Relaxed point defects in CaAl2O4 (Pnma)

Each is one defect in a periodic cell, named by the atoms that it adds and removes. Nearby atoms may have rearranged, and its site needn't be the most stable one. Unless it was free, the lattice is the bulk crystal's, which may come from another functional.

One O vacancy (Al64Ca32O127), relaxed in r2SCAN:
223
Lattice="-8.907 0 10.3142 -8.907 0 -10.3142 -8.907 -11.467 0" pbc="T T T"
O -14.045 -6.449 -9.573
Al -12.809 -5.016 -9.172
Al -9.629 -0.713 -9.25
Ca -15.655 -7.883 -8.706
O -11.548 -3.583 -8.737
O -18.042 -10.75 -8.081
O -9.137 -2.149 -8.086
O -13.589 -7.882 -7.381
O -13.589 -5.016 -7.381
Ca -20.098 -10.75 -6.772
Ca -11.203 -5.017 -6.768
Ca -11.204 -2.151 -6.768
O -15.994 -9.308 -6.731
O -16 -6.447 -6.736
O -7.087 -0.725 -6.731
Al -17.257 -7.881 -6.298
Al -8.35 -2.152 -6.298
Al -17.246 -10.75 -6.23
Al -14.085 -9.314 -6.217
Al -14.085 -6.449 -6.216
Al -14.085 -3.583 -6.217
O -18.493 -9.323 -5.889
O -9.592 -3.582 -5.898
O -9.586 -0.71 -5.888
O -12.347 -9.319 -5.357
O -12.344 -6.451 -5.356
O -12.343 -3.583 -5.357
O -12.342 -0.715 -5.357
O -14.386 -10.75 -4.958
O -14.376 -7.882 -4.958
O -14.375 -5.016 -4.959
O -14.375 -2.149 -4.959
O -17.126 -7.878 -4.415
O -17.128 -5.015 -4.415
O -8.221 -5.018 -4.415
O -8.22 -2.155 -4.415
Al -21.548 -10.75 -4.102
Al -12.636 -10.75 -4.097
Al -12.637 -7.884 -4.098
Al -12.634 -5.016 -4.099
Al -12.634 -2.149 -4.099
Al -18.366 -9.322 -4.017
Al -9.457 -6.451 -4.014
Al -18.363 -6.45 -4.013
Al -9.456 -3.584 -4.013
Al -9.46 -0.71 -4.017
O -19.628 -10.75 -3.575
Ca -15.533 -9.324 -3.562
O -19.625 -7.885 -3.58
O -10.719 -7.884 -3.58
O -10.719 -5.016 -3.579
O -10.718 -2.148 -3.579
Ca -6.627 -0.709 -3.563
Ca -15.514 -6.451 -3.546
Ca -15.517 -3.583 -3.548
Ca -6.608 -3.582 -3.546
O -22.038 -9.317 -2.935
O -13.13 -9.318 -2.936
O -13.128 -6.449 -2.934
O -13.129 -3.583 -2.935
O -13.131 -0.716 -2.935
O -4.224 -0.715 -2.936
O -17.573 -9.325 -2.235
O -17.582 -6.45 -2.223
O -8.676 -6.451 -2.223
O -17.583 -3.582 -2.223
O -8.675 -3.583 -2.223
O -8.666 -0.708 -2.235
O -24.079 -10.75 -1.58
O -15.174 -10.75 -1.583
Ca -19.973 -9.317 -1.612
Ca -11.063 -9.317 -1.608
O -15.173 -7.882 -1.58
Ca -11.062 -6.451 -1.61
Ca -19.97 -6.45 -1.612
O -15.172 -5.016 -1.578
O -6.265 -5.017 -1.578
Ca -11.063 -3.583 -1.611
O -15.172 -2.15 -1.578
O -6.266 -2.151 -1.581
Ca -11.066 -0.716 -1.611
Ca -2.156 -0.716 -1.608
Al -17.084 -10.75 -1.062
Al -22.819 -9.317 -1.142
Al -13.912 -9.316 -1.149
Al -17.083 -7.881 -1.061
Al -8.181 -7.884 -1.058
Al -13.909 -6.45 -1.144
Al -17.088 -5.015 -1.059
Al -8.181 -5.018 -1.059
Al -13.91 -3.583 -1.144
Al -5.002 -3.584 -1.144
Al -8.176 -2.151 -1.061
Al -17.088 -2.149 -1.058
Al -13.913 -0.716 -1.143
Al -5.005 -0.717 -1.149
O -21.583 -10.75 -0.742
O -12.676 -10.75 -0.744
O -21.582 -7.884 -0.742
O -12.674 -7.883 -0.744
O -12.674 -5.016 -0.742
O -12.675 -2.149 -0.742
O -3.768 -2.15 -0.744
O -18.828 -10.75 -0.205
O -9.921 -10.75 -0.197
O -18.827 -7.885 -0.204
O -9.921 -7.884 -0.196
O -18.829 -5.017 -0.199
O -9.922 -5.017 -0.199
O -18.828 -2.149 -0.196
O -9.919 -2.148 -0.204
O -16.797 -9.317 0.194
O -7.89 -9.317 0.201
O -7.891 -6.451 0.2
O -16.797 -6.449 0.198
O -16.797 -3.583 0.2
O -7.89 -3.584 0.198
O -16.797 -0.716 0.2
O -7.89 -0.716 0.194
O -22.954 -9.317 0.743
O -14.047 -9.316 0.738
O -14.045 -6.45 0.741
O -14.045 -3.584 0.741
O -5.139 -3.583 0.741
O -14.047 -0.716 0.743
O -5.14 -0.717 0.738
Al -21.722 -10.75 1.143
Al -12.811 -10.75 1.141
Al -18.539 -9.317 1.055
Al -9.629 -9.32 1.065
Al -21.717 -7.883 1.143
Al -12.81 -7.884 1.141
Al -9.631 -6.451 1.06
Al -18.538 -6.45 1.058
Al -12.809 -5.017 1.142
Al -18.538 -3.582 1.06
Al -9.631 -3.583 1.057
Al -12.81 -2.15 1.143
Al -3.903 -2.149 1.141
Al -9.632 -0.716 1.055
Ca -24.576 -10.75 1.627
Ca -15.655 -10.75 1.609
O -20.455 -9.318 1.576
O -11.549 -9.316 1.577
Ca -15.656 -7.884 1.609
O -20.454 -6.451 1.576
O -11.548 -6.45 1.577
Ca -15.656 -5.017 1.61
Ca -6.749 -5.017 1.61
O -11.547 -3.583 1.576
Ca -15.655 -2.151 1.608
Ca -6.749 -2.149 1.61
O -11.548 -0.716 1.576
O -2.642 -0.717 1.577
O -18.044 -10.75 2.22
O -18.044 -7.884 2.22
O -9.137 -7.884 2.228
O -18.044 -5.016 2.223
O -9.137 -5.016 2.223
O -9.137 -2.149 2.22
O -22.5 -10.75 2.935
O -13.591 -10.75 2.932
O -13.59 -7.883 2.933
O -13.589 -5.017 2.933
O -13.589 -2.151 2.934
O -4.683 -2.15 2.933
Ca -20.111 -10.75 3.546
Ca -20.11 -7.884 3.546
Ca -11.204 -7.882 3.546
Ca -11.203 -5.016 3.546
Ca -11.203 -2.15 3.546
O -16.002 -9.317 3.577
O -16.002 -6.451 3.578
O -16 -3.586 3.579
O -7.095 -3.582 3.579
O -7.095 -0.716 3.577
Al -17.264 -10.75 4.012
Al -17.264 -7.884 4.012
Al -17.263 -5.017 4.014
Al -8.356 -5.016 4.014
Al -8.357 -2.149 4.013
Al -14.085 -9.317 4.096
Al -14.085 -6.451 4.097
Al -14.085 -3.584 4.098
Al -14.085 -0.719 4.097
Al -5.177 -0.716 4.096
O -18.5 -9.317 4.414
O -18.499 -6.451 4.415
O -9.592 -6.451 4.416
O -9.592 -3.583 4.415
O -9.593 -0.716 4.414
O -12.342 -9.318 4.957
O -12.343 -6.45 4.958
O -12.344 -3.583 4.958
O -12.347 -0.714 4.958
O -14.378 -10.75 5.353
O -14.375 -7.884 5.355
O -14.375 -5.017 5.356
O -14.376 -2.151 5.356
O -17.129 -10.75 5.897
O -17.129 -7.884 5.898
O -8.222 -2.149 5.898
Al -12.634 -7.884 6.215
Al -12.634 -5.017 6.215
Al -12.637 -2.149 6.217
Al -18.365 -9.317 6.3
Al -9.457 -3.583 6.3
Al -9.458 -0.716 6.3
O -19.626 -10.75 6.735
O -10.718 -5.017 6.735
O -10.719 -2.149 6.734
Ca -15.518 -9.317 6.767
Ca -15.517 -6.45 6.767
Ca -6.611 -0.716 6.767
O -13.129 -6.451 7.38
O -13.128 -3.584 7.38
O -17.583 -9.317 8.092
O -8.676 -0.716 8.092
O -15.172 -7.883 8.736
Ca -11.063 -3.582 8.704
Al -13.91 -6.45 9.17
Al -17.087 -10.75 9.257
O -12.674 -5.017 9.572

One O vacancy (Al64Ca32O127, charge +1, atomic moments summing to 0.4 μB), relaxed in r2SCAN:
223
Lattice="-8.907 0 10.3142 -8.907 0 -10.3142 -8.907 -11.467 0" pbc="T T T"
O -14.044 -6.45 -9.574
Al -9.638 -0.72 -9.268
Al -12.808 -5.016 -9.172
Ca -15.654 -7.881 -8.71
O -11.544 -3.58 -8.733
O -18.054 -10.75 -8.101
O -9.141 -2.133 -8.073
O -13.59 -7.884 -7.383
O -13.588 -5.017 -7.383
Ca -20.115 -10.75 -6.765
Ca -11.202 -5.018 -6.769
Ca -11.197 -2.15 -6.77
O -16.001 -9.325 -6.742
O -15.999 -6.453 -6.733
O -7.094 -0.708 -6.742
Al -17.257 -10.75 -6.408
Al -17.241 -7.873 -6.292
Al -8.334 -2.16 -6.292
Al -14.081 -9.316 -6.222
Al -14.081 -6.448 -6.219
Al -14.083 -3.583 -6.22
O -9.589 -3.574 -5.894
O -18.432 -9.381 -5.832
O -9.525 -0.653 -5.832
O -12.355 -9.324 -5.357
O -12.345 -6.453 -5.358
O -12.341 -3.582 -5.357
O -12.325 -0.717 -5.352
O -14.415 -10.75 -4.957
O -14.382 -7.884 -4.963
O -14.374 -5.014 -4.962
O -14.373 -2.145 -4.961
O -17.13 -7.879 -4.406
O -17.127 -5.01 -4.42
O -8.22 -5.024 -4.42
O -8.223 -2.155 -4.406
Al -21.551 -10.75 -4.103
Al -12.636 -10.75 -4.097
Al -12.634 -7.883 -4.1
Al -12.635 -5.019 -4.1
Al -12.649 -2.157 -4.099
Al -18.435 -9.229 -3.98
Al -9.457 -6.461 -4.018
Al -18.36 -6.416 -4.011
Al -9.453 -3.618 -4.011
Al -9.528 -0.805 -3.98
O -19.571 -10.751 -3.586
O -19.639 -7.865 -3.572
O -10.72 -7.887 -3.586
O -10.718 -5.023 -3.582
O -10.732 -2.17 -3.572
Ca -15.504 -9.298 -3.542
Ca -15.51 -6.437 -3.547
Ca -15.517 -3.579 -3.548
Ca -6.603 -3.596 -3.547
Ca -6.597 -0.735 -3.543
O -22.026 -9.32 -2.936
O -13.135 -9.317 -2.938
O -13.131 -6.452 -2.936
O -13.132 -3.586 -2.935
O -13.119 -0.713 -2.936
O -4.229 -0.716 -2.938
O -17.571 -9.338 -2.272
O -8.664 -0.696 -2.272
O -8.677 -6.453 -2.225
O -17.584 -6.448 -2.228
O -17.584 -3.581 -2.225
O -8.677 -3.586 -2.228
O -24.079 -10.75 -1.576
O -15.174 -10.75 -1.593
Ca -19.986 -9.317 -1.584
Ca -11.064 -9.316 -1.618
O -15.174 -7.884 -1.585
Ca -11.063 -6.453 -1.611
Ca -19.975 -6.442 -1.604
O -15.173 -5.016 -1.578
O -6.266 -5.018 -1.578
Ca -11.068 -3.592 -1.604
O -6.267 -2.15 -1.585
O -15.172 -2.148 -1.58
Ca -11.079 -0.717 -1.584
Ca -2.158 -0.717 -1.617
Al -17.081 -10.75 -1.067
Al -22.822 -9.314 -1.145
Al -13.907 -9.317 -1.143
Al -17.079 -7.874 -1.064
Al -8.182 -7.885 -1.062
Al -13.908 -6.45 -1.143
Al -17.088 -5.012 -1.058
Al -8.181 -5.022 -1.058
Al -13.912 -3.586 -1.144
Al -5.001 -3.584 -1.143
Al -8.173 -2.159 -1.064
Al -17.089 -2.149 -1.062
Al -13.915 -0.719 -1.145
Al -5 -0.717 -1.143
O -21.585 -10.75 -0.743
O -12.676 -10.75 -0.745
O -21.583 -7.882 -0.744
O -12.675 -7.885 -0.744
O -12.675 -5.02 -0.743
O -12.676 -2.152 -0.745
O -3.768 -2.148 -0.744
O -18.823 -10.75 -0.212
O -9.926 -10.75 -0.203
O -18.822 -7.887 -0.214
O -9.924 -7.884 -0.195
O -18.828 -5.015 -0.198
O -9.921 -5.019 -0.198
O -18.831 -2.149 -0.196
O -9.915 -2.146 -0.214
O -16.795 -9.316 0.175
O -7.893 -9.318 0.197
O -7.892 -6.455 0.202
O -16.796 -6.448 0.195
O -16.799 -3.579 0.201
O -7.889 -3.585 0.195
O -16.8 -0.716 0.197
O -7.888 -0.717 0.175
O -22.948 -9.315 0.739
O -14.044 -9.318 0.741
O -14.043 -6.452 0.742
O -14.044 -3.584 0.74
O -5.136 -3.581 0.742
O -14.041 -0.718 0.739
O -5.137 -0.715 0.741
Al -9.639 -9.314 1.046
Al -21.709 -10.75 1.142
Al -12.809 -10.75 1.142
Al -18.533 -9.316 1.054
Al -21.715 -7.88 1.141
Al -12.808 -7.883 1.143
Al -9.632 -6.452 1.062
Al -18.535 -6.448 1.056
Al -12.808 -5.018 1.142
Al -18.539 -3.582 1.061
Al -9.629 -3.585 1.056
Al -12.808 -2.153 1.141
Al -3.901 -2.15 1.142
Al -9.626 -0.717 1.054
Ca -24.541 -10.75 1.569
Ca -15.656 -10.75 1.605
O -20.451 -9.318 1.568
O -11.545 -9.319 1.583
Ca -15.654 -7.884 1.607
O -20.451 -6.451 1.572
O -11.544 -6.453 1.581
Ca -15.653 -5.017 1.607
Ca -6.746 -5.016 1.607
O -11.544 -3.582 1.572
Ca -15.654 -2.152 1.604
Ca -6.747 -2.15 1.607
O -11.544 -0.716 1.568
O -2.638 -0.715 1.583
O -18.037 -10.75 2.211
O -18.04 -7.884 2.214
O -9.142 -7.901 2.242
O -18.042 -5.013 2.224
O -9.135 -5.021 2.224
O -9.133 -2.149 2.214
O -22.498 -10.75 2.933
O -13.584 -10.75 2.935
O -13.584 -7.886 2.934
O -13.588 -5.017 2.931
O -13.59 -2.149 2.931
O -4.677 -2.148 2.934
Ca -20.107 -10.75 3.544
Ca -20.109 -7.885 3.543
Ca -11.197 -7.884 3.545
Ca -11.203 -5.015 3.545
Ca -11.202 -2.148 3.543
O -15.999 -9.318 3.575
O -15.999 -6.451 3.576
O -15.999 -3.581 3.582
O -7.092 -3.582 3.577
O -7.092 -0.716 3.575
Al -17.261 -10.75 4.009
Al -17.262 -7.885 4.009
Al -17.261 -5.023 4.009
Al -8.354 -5.011 4.009
Al -8.355 -2.148 4.009
Al -14.086 -9.317 4.093
Al -14.083 -6.45 4.094
Al -14.081 -3.586 4.095
Al -14.081 -0.718 4.092
Al -5.179 -0.717 4.093
O -18.498 -9.318 4.408
O -18.498 -6.451 4.411
O -9.589 -6.46 4.42
O -9.591 -3.582 4.411
O -9.592 -0.715 4.408
O -12.325 -9.317 4.962
O -12.341 -6.452 4.957
O -12.344 -3.58 4.957
O -12.355 -0.709 4.957
O -14.369 -10.751 5.352
O -14.373 -7.889 5.353
O -14.374 -5.02 5.352
O -14.382 -2.15 5.352
O -17.128 -10.75 5.894
O -17.128 -7.886 5.894
O -8.221 -2.147 5.894
Al -12.649 -7.877 6.216
Al -12.635 -5.015 6.214
Al -12.634 -2.15 6.214
Al -18.364 -9.319 6.295
Al -9.457 -3.572 6.297
Al -9.457 -0.714 6.295
O -19.627 -10.75 6.73
O -10.718 -5.01 6.732
O -10.72 -2.146 6.729
Ca -15.52 -9.318 6.765
Ca -15.517 -6.455 6.766
Ca -6.613 -0.715 6.765
O -13.132 -6.448 7.379
O -13.131 -3.582 7.379
O -17.585 -9.317 8.089
O -8.678 -0.716 8.088
O -15.172 -7.885 8.735
Ca -11.063 -3.58 8.703
Al -17.094 -10.75 9.248
Al -13.912 -6.448 9.17
O -12.675 -5.014 9.571

Al in place of one Ca atom (Al33Ca15O64, charge -1), loosely relaxed in r2SCAN:
112
Lattice="-8.907 -5.7335 0 8.907 -5.7335 0 0 -5.7335 10.3142" pbc="T T T"
O 1.028 -9.383 0.155
O 1.02 -6.474 0.207
O -7.88 -6.383 0.155
O 1.02 -3.559 0.206
O 3.743 -9.369 0.688
O 3.737 -6.472 0.74
O -5.163 -6.398 0.688
O 3.737 -3.561 0.74
Al -0.754 -9.332 1.066
Al -3.928 -7.887 1.137
Al 4.978 -7.88 1.136
Al -0.714 -6.46 1.06
Al 8.153 -6.434 1.066
Al 4.976 -5.017 1.149
Al -0.714 -3.573 1.059
Al -6.729 -5.015 1.158
Al -3.91 -5.016 1.16
O -2.677 -9.308 1.559
O -2.646 -6.461 1.554
O 6.23 -6.46 1.559
Ca 2.146 -5.016 1.61
O -2.646 -3.572 1.555
Ca 2.125 -8.025 1.706
Ca -6.782 -7.74 1.706
O -0.392 -10.75 2.225
O -0.234 -7.897 2.223
O -0.235 -5.017 2.222
O -0.234 -2.136 2.223
O -4.695 -7.869 2.928
O 4.212 -7.898 2.928
O 4.208 -5.016 2.934
O -4.568 -5.016 2.966
Ca -2.303 -7.884 3.536
Ca 6.604 -7.882 3.536
Ca -2.276 -10.75 3.567
O 1.804 -6.439 3.601
Ca -2.295 -5.016 3.552
O 1.804 -3.594 3.602
O 1.816 -12.281 3.822
O 1.816 -9.218 3.823
Al 0.686 -10.75 3.862
Al 0.551 -5.016 4.02
Al -5.185 -9.313 4.101
Al 3.721 -9.334 4.088
Al -8.366 -7.884 4.069
Al 0.541 -7.882 4.069
Al 3.722 -6.453 4.101
Al -5.186 -6.433 4.088
O -0.701 -12.208 4.416
O -0.701 -9.292 4.416
O -0.692 -6.447 4.421
O -0.692 -3.586 4.421
O -3.437 -9.32 4.951
O 5.48 -9.307 4.971
O -3.427 -6.459 4.971
O 5.471 -6.446 4.951
O -5.469 -10.75 5.359
O 3.463 -10.75 5.364
O -5.444 -7.905 5.376
O 3.463 -7.861 5.377
O 0.656 -13.641 5.942
O 0.664 -10.75 5.888
O 0.656 -7.859 5.942
O 0.674 -5.016 5.908
Al -3.725 -10.749 6.206
Al 5.174 -10.749 6.217
Al -3.727 -7.883 6.213
Al 5.18 -7.883 6.213
Al -0.554 -12.167 6.279
Al -0.553 -9.332 6.279
Al 8.338 -9.315 6.309
Al -0.568 -6.452 6.309
O -1.828 -13.615 6.746
Ca 2.279 -12.182 6.711
O -1.823 -10.75 6.737
Ca 2.279 -9.318 6.711
O -1.828 -7.885 6.746
O -1.824 -5.017 6.746
Ca -6.617 -9.316 6.756
Ca 2.291 -6.451 6.757
O -4.214 -12.178 7.374
O 4.674 -12.182 7.386
O -4.214 -9.321 7.374
O 4.674 -9.317 7.386
O 0.205 -15.051 8.085
O 0.226 -12.183 8.097
O 0.226 -9.317 8.097
O 0.205 -6.448 8.085
O 2.633 -13.625 8.713
Ca -2.142 -12.186 8.704
O -6.262 -10.749 8.709
O 2.623 -10.749 8.731
Ca -2.142 -9.313 8.704
Ca 6.719 -9.312 8.705
O 2.633 -7.875 8.714
Ca -2.188 -6.454 8.705
Al -4.984 -12.178 9.131
Al -4.984 -9.322 9.131
Al 3.872 -12.186 9.168
Al -8.248 -10.75 9.196
Al 3.872 -9.314 9.168
Al 0.735 -13.615 9.25
Al 0.73 -10.75 9.255
Al 0.735 -7.884 9.251
O -3.783 -13.61 9.57
O 5.107 -10.75 9.58
O -3.746 -10.75 9.555
O -3.783 -7.889 9.569
O -1.005 -13.638 10.116
O -1.002 -10.75 10.118
O 7.856 -10.75 10.094
O -1.005 -7.863 10.116

Al in place of one Ca atom (Al33Ca15O64, atomic moments summing to 0.5 μB), loosely relaxed in r2SCAN:
112
Lattice="-8.907 -5.7335 0 8.907 -5.7335 0 0 -5.7335 10.3142" pbc="T T T"
O 1.063 -9.412 0.183
O 1.031 -6.476 0.213
O -7.844 -6.354 0.184
O 1.031 -3.556 0.213
O 3.691 -9.414 0.691
O -5.215 -6.352 0.691
O 3.748 -6.474 0.752
Al -6.607 -5.017 0.83
O 3.748 -3.559 0.752
Al -0.736 -9.338 1.083
Al -0.704 -6.46 1.066
Al 8.171 -6.428 1.084
Al -0.704 -3.572 1.066
Al -3.91 -7.903 1.157
Al 4.997 -7.862 1.157
Al -3.885 -5.015 1.167
Al 4.988 -5.016 1.16
O -2.656 -9.313 1.57
O -2.657 -6.462 1.551
O 6.251 -6.453 1.57
Ca 2.154 -5.017 1.621
O -2.656 -3.57 1.552
Ca 2.134 -8.001 1.702
Ca -6.773 -7.766 1.702
O -0.317 -10.749 2.231
O -0.227 -7.897 2.226
O -0.234 -5.016 2.227
O -0.227 -2.136 2.226
O -4.688 -7.865 2.922
O 4.219 -7.901 2.923
O 4.218 -5.016 2.937
O -4.598 -5.016 2.953
Ca -2.273 -10.75 3.564
Ca -2.294 -7.881 3.551
Ca 6.613 -7.884 3.551
O 1.811 -6.445 3.599
Ca -2.296 -5.016 3.562
O 1.811 -3.588 3.6
O 1.814 -12.236 3.72
O 1.814 -9.263 3.721
Al 0.641 -10.75 3.917
Al 0.555 -5.016 4.023
Al -5.18 -9.313 4.102
Al 3.718 -9.338 4.084
Al -8.356 -7.876 4.056
Al 0.551 -7.89 4.056
Al 3.727 -6.452 4.101
Al -5.188 -6.428 4.083
O -0.692 -12.198 4.42
O -0.692 -9.301 4.419
O -0.685 -6.449 4.423
O -0.685 -3.584 4.423
O -3.435 -9.317 4.955
O 5.478 -9.311 4.974
O -3.428 -6.455 4.974
O 5.472 -6.448 4.956
O -5.466 -10.749 5.364
O 3.456 -10.75 5.363
O -5.452 -7.894 5.365
O 3.455 -7.871 5.365
O 0.672 -13.631 5.931
O 0.678 -10.75 5.893
O 0.672 -7.868 5.931
O 0.678 -5.016 5.914
Al -3.719 -10.749 6.208
Al 5.174 -10.75 6.222
Al -3.726 -7.88 6.212
Al 5.18 -7.886 6.212
Al -0.547 -12.17 6.287
Al -0.546 -9.329 6.286
Al 8.342 -9.311 6.305
Al -0.564 -6.454 6.305
O -1.82 -13.615 6.747
Ca 2.291 -12.181 6.732
O -1.814 -10.749 6.742
Ca 2.291 -9.318 6.732
O -1.819 -7.885 6.747
Ca -6.613 -9.312 6.753
Ca 2.294 -6.453 6.753
O -1.817 -5.016 6.753
O -4.215 -12.179 7.379
O 4.678 -12.186 7.397
O -4.215 -9.32 7.379
O 4.678 -9.313 7.397
O 0.215 -15.046 8.093
O 0.236 -12.182 8.101
O 0.236 -9.318 8.101
O 0.215 -6.453 8.094
O 2.642 -13.627 8.725
Ca -2.125 -12.186 8.709
O 2.63 -10.749 8.745
Ca -2.125 -9.313 8.709
Ca 6.719 -9.306 8.71
O 2.641 -7.872 8.725
Ca -2.188 -6.459 8.71
O -6.257 -10.749 8.777
Al -4.962 -12.189 9.124
Al -4.962 -9.311 9.124
Al 3.877 -12.182 9.182
Al -8.291 -10.75 9.18
Al 3.877 -9.317 9.182
Al 0.747 -13.609 9.251
Al 0.738 -10.75 9.262
Al 0.747 -7.891 9.252
O -3.781 -13.595 9.597
O -3.735 -10.75 9.564
O 5.116 -10.749 9.591
O -3.781 -7.904 9.597
O -0.98 -13.649 10.123
O -0.994 -10.75 10.124
O 7.865 -10.75 10.101
O -0.981 -7.85 10.124

One interstitial O atom (Al32Ca16O65, charge -2), loosely relaxed in r2SCAN:
113
Lattice="-8.907 -5.7335 0 8.907 -5.7335 0 0 -5.7335 10.3142" pbc="T T T"
O 1.01 -0.715 0.058
O 0.999 -9.284 0.161
O 1.014 -6.448 0.179
O 0.999 -3.612 0.16
O 3.763 -9.298 0.715
O -5.139 -6.448 0.718
O 3.741 -6.448 0.718
O 3.763 -3.598 0.715
Al -0.79 -9.282 1.012
Al -0.729 -6.448 1.044
Al -0.789 -3.614 1.012
Al -3.919 -7.877 1.137
Al 5.001 -7.874 1.133
Al -3.918 -5.02 1.137
Al 5.001 -5.022 1.133
Al 8.371 -6.448 1.22
Ca 2.158 -10.713 1.487
O -2.704 -9.27 1.537
Ca -6.749 -7.916 1.488
O -2.703 -3.626 1.538
Ca 2.141 -7.881 1.608
O -2.657 -6.448 1.57
O 6.211 -6.449 1.575
Ca 2.142 -5.015 1.607
O -0.465 -10.57 2.187
O -0.242 -7.854 2.197
O -0.241 -5.042 2.196
O -0.464 -2.327 2.188
O 1.064 -12.181 2.555
O -4.707 -7.867 2.949
O 4.206 -7.887 2.926
O -4.707 -5.029 2.949
O 4.206 -5.009 2.926
Ca -2.273 -10.743 3.534
Ca -2.298 -7.887 3.531
Ca 6.634 -7.887 3.534
Ca -2.298 -5.009 3.531
O 1.82 -9.342 3.565
O 1.807 -6.448 3.566
O 1.82 -3.554 3.566
Al 0.678 -10.884 3.963
Al 0.53 -7.909 4.001
Al -8.229 -7.745 3.964
Al 0.53 -4.988 4.001
Al -5.168 -9.309 4.107
Al 3.739 -9.32 4.107
Al 3.73 -6.448 4.086
Al -5.152 -6.448 4.188
O -0.686 -12.181 4.421
O -0.694 -9.282 4.414
O -0.693 -6.448 4.405
O -0.693 -3.614 4.414
O 1.997 -12.181 4.479
O -3.398 -9.344 4.947
O 5.509 -9.285 4.946
O 5.469 -6.448 4.946
O -3.414 -6.448 4.966
O -5.464 -10.755 5.349
O 3.443 -7.874 5.349
O 3.553 -10.647 5.445
O -5.354 -7.982 5.445
O 0.635 -13.659 5.938
O 0.635 -10.703 5.937
O 0.697 -7.872 5.884
O 0.697 -5.024 5.884
Al -3.717 -10.753 6.2
Al 5.218 -10.728 6.238
Al -3.689 -7.901 6.238
Al 5.19 -7.876 6.2
Al -0.54 -12.181 6.291
Al -0.552 -9.32 6.267
Al 8.355 -9.31 6.267
Al -0.549 -6.448 6.283
O -1.832 -13.604 6.739
Ca 2.3 -12.181 6.689
O -1.832 -10.759 6.739
O -1.807 -7.886 6.732
Ca 2.294 -6.448 6.749
O -1.807 -5.01 6.732
Ca -6.619 -9.315 6.76
Ca 2.289 -9.315 6.76
O -4.231 -12.181 7.367
O 4.719 -12.181 7.387
O -4.189 -9.339 7.393
O 4.718 -9.289 7.393
O 0.206 -6.448 8.033
O 0.219 -15.05 8.075
O 0.226 -12.182 8.089
O 0.219 -9.314 8.075
O 2.647 -13.618 8.711
Ca -2.17 -12.182 8.679
O -6.264 -10.742 8.716
O 2.646 -10.745 8.712
Ca -2.16 -9.32 8.68
Ca 6.747 -9.31 8.68
O 2.643 -7.887 8.716
Ca -2.138 -6.448 8.759
Al -5.006 -12.182 9.148
Al 3.901 -12.182 9.141
Al 0.727 -13.612 9.231
Al 0.726 -10.751 9.231
Al -8.229 -10.745 9.213
Al -4.996 -9.312 9.152
Al 3.911 -9.318 9.152
Al 0.677 -7.885 9.212
O -3.775 -13.608 9.563
O -3.775 -10.755 9.563
O 5.135 -10.749 9.56
O -3.772 -7.881 9.56
O -1.036 -13.594 10.09
O -1.036 -10.769 10.09
O 7.887 -10.718 10.067
O -1.02 -7.912 10.067

One interstitial O atom (Al32Ca16O65), loosely relaxed in r2SCAN:
113
Lattice="-8.907 -5.7335 0 8.907 -5.7335 0 0 -5.7335 10.3142" pbc="T T T"
O 1.016 -9.299 0.176
O -7.878 -6.45 0.19
O 1.033 -6.45 0.185
O 1.018 -3.599 0.177
O 3.798 -9.296 0.716
O -5.096 -6.449 0.738
O 3.772 -6.449 0.712
O 3.796 -3.602 0.716
Al -0.712 -9.318 1.045
Al -0.701 -6.45 1.04
Al -0.711 -3.581 1.045
Al -3.849 -7.892 1.124
Al 5.015 -7.873 1.108
Al 8.195 -6.45 1.061
Al -3.847 -5.007 1.124
Al 5.014 -5.024 1.108
Ca 2.191 -10.685 1.492
O -2.604 -9.338 1.527
Ca -6.716 -7.945 1.499
O -2.587 -6.45 1.539
O -2.604 -3.561 1.526
Ca 2.171 -7.874 1.601
O 6.266 -6.449 1.557
Ca 2.17 -5.024 1.601
O -0.226 -10.753 2.237
O -0.201 -7.886 2.215
O -0.201 -5.013 2.214
O -0.227 -2.146 2.237
O -4.491 -7.942 2.912
O 4.224 -7.879 2.919
O -4.488 -4.956 2.912
O 4.223 -5.021 2.92
O -6.433 -6.444 3.096
Ca -2.351 -10.75 3.529
Ca -2.24 -7.892 3.515
Ca 6.555 -7.882 3.528
Ca -2.239 -5.007 3.515
O 1.804 -9.336 3.58
O 1.829 -6.449 3.575
O 1.804 -3.563 3.579
Al 0.421 -10.66 4.042
Al -8.486 -7.973 4.041
Al 0.575 -7.87 4.016
Al 0.574 -5.029 4.015
O 1.417 -12.184 4.056
Al -5.145 -9.308 4.082
Al 3.761 -9.324 4.081
Al 3.724 -6.45 4.099
Al -4.914 -6.449 4.051
O -0.718 -9.282 4.426
O -0.653 -6.45 4.408
O -0.718 -3.617 4.426
O -0.84 -12.184 4.473
O -3.414 -9.328 4.971
O 5.493 -9.305 4.971
O -3.33 -6.449 4.968
O 5.438 -6.45 4.961
O 3.489 -10.769 5.295
O -5.476 -10.738 5.345
O -5.418 -7.862 5.295
O 3.431 -7.894 5.347
O 0.619 -13.652 5.925
O 0.618 -10.714 5.925
O 0.693 -7.882 5.899
O 0.694 -5.017 5.898
Al -3.732 -10.749 6.221
Al 5.204 -10.739 6.217
Al -3.702 -7.893 6.216
Al 5.174 -7.883 6.221
Al -0.602 -12.184 6.315
Al -0.566 -9.303 6.33
Al 8.342 -9.33 6.329
Al -0.537 -6.449 6.298
Ca 2.278 -12.182 6.644
Ca -6.608 -9.302 6.741
Ca 2.298 -9.331 6.741
O -1.801 -7.881 6.75
O -1.802 -5.017 6.75
O -1.842 -13.625 6.772
O -1.842 -10.743 6.772
Ca 2.305 -6.449 6.773
O 4.688 -12.183 7.347
O -4.24 -12.182 7.379
O -4.233 -9.311 7.37
O 4.673 -9.321 7.37
O 0.228 -15.062 8.094
O 0.227 -12.183 8.08
O 0.229 -9.303 8.094
O 0.238 -6.449 8.083
O 2.64 -13.613 8.703
Ca -2.155 -12.184 8.711
O 2.639 -10.752 8.703
O -6.261 -10.744 8.742
Ca -2.154 -9.314 8.716
Ca 6.752 -9.317 8.717
O 2.646 -7.887 8.741
Ca -2.15 -6.449 8.7
Al 3.893 -12.183 9.124
Al -4.997 -9.308 9.144
Al 3.909 -9.325 9.145
Al 0.732 -13.611 9.233
Al -4.992 -12.183 9.167
Al -8.183 -10.752 9.241
Al 0.732 -10.754 9.233
Al 0.725 -7.88 9.242
O 5.144 -10.76 9.541
O -3.763 -7.872 9.54
O -3.758 -13.622 9.555
O -3.757 -10.743 9.556
O -1.003 -13.616 10.104
O -1.003 -10.751 10.104
O 7.907 -10.757 10.114
O -1 -7.875 10.114
